Relaxed structures: MoSe2 on WSeS

In the stack, the two sheets are strained by up to about 3% to share a cell.

The stack (Mo7S7Se21W7), relaxed in r2SCAN+rVV10:
42
Lattice="8.6594 0 0 -4.3297 7.4992 0 0 0 24.0185" pbc="T T F"
Se 3.712 0.714 7.013
Se 0.618 1.786 7.012
Se 6.185 2.857 7.013
Se 3.092 3.928 7.013
Se 0 5 7.013
Se -3.092 6.071 7.012
Se 2.474 7.142 7.012
W -0.001 0 8.7
W 5.567 1.071 8.701
W 2.474 2.143 8.701
W -0.619 3.215 8.701
W 4.949 4.285 8.701
W 1.856 5.356 8.701
W -1.236 6.429 8.701
S 3.71 0.716 10.22
S 0.615 1.787 10.217
S 6.187 2.857 10.221
S 3.093 3.927 10.219
S 0.001 5 10.222
S -3.09 6.072 10.211
S 2.472 7.137 10.217
Se 7.114 0.531 13.689
Se 1.551 1.597 13.688
Se 4.639 2.669 13.685
Se -0.928 3.739 13.685
Se 2.164 4.815 13.686
Se 5.256 5.882 13.694
Se -0.308 6.953 13.686
Mo 0.31 0.171 15.36
Mo 3.404 1.241 15.359
Mo 6.495 2.313 15.359
Mo 0.929 3.384 15.358
Mo 4.02 4.455 15.36
Mo -1.545 5.526 15.359
Mo 1.547 6.599 15.359
Se 7.114 0.528 17.031
Se 1.547 1.598 17.031
Se 4.64 2.67 17.03
Se -0.928 3.741 17.03
Se 2.165 4.812 17.031
Se 5.259 5.883 17.031
Se -0.309 6.955 17.03
